Relaxed crystal structures

Zr2NiAl3 (R-3m), relaxed in PBEsol:
{"group": "R-3m", "cell": {"a": 5.252, "c": 12.248}, "sites": [["Zr", "6c", 0, 0, 0.3745], ["Ni", "3a", 0, 0, 0], ["Al", "9d", 0.5, 0, 0.5]]}

Mg3NiRh2 (Cmmm), relaxed in PBEsol:
{"group": "Cmmm", "cell": {"a": 4.285, "b": 12.866, "c": 3.116}, "sites": [["Mg", "2a", 0, 0, 0], ["Mg", "4i", 0, 0.3334, 0], ["Ni", "2c", 0.5, 0, 0.5], ["Rh", "4j", 0, 0.1634, 0.5]]}
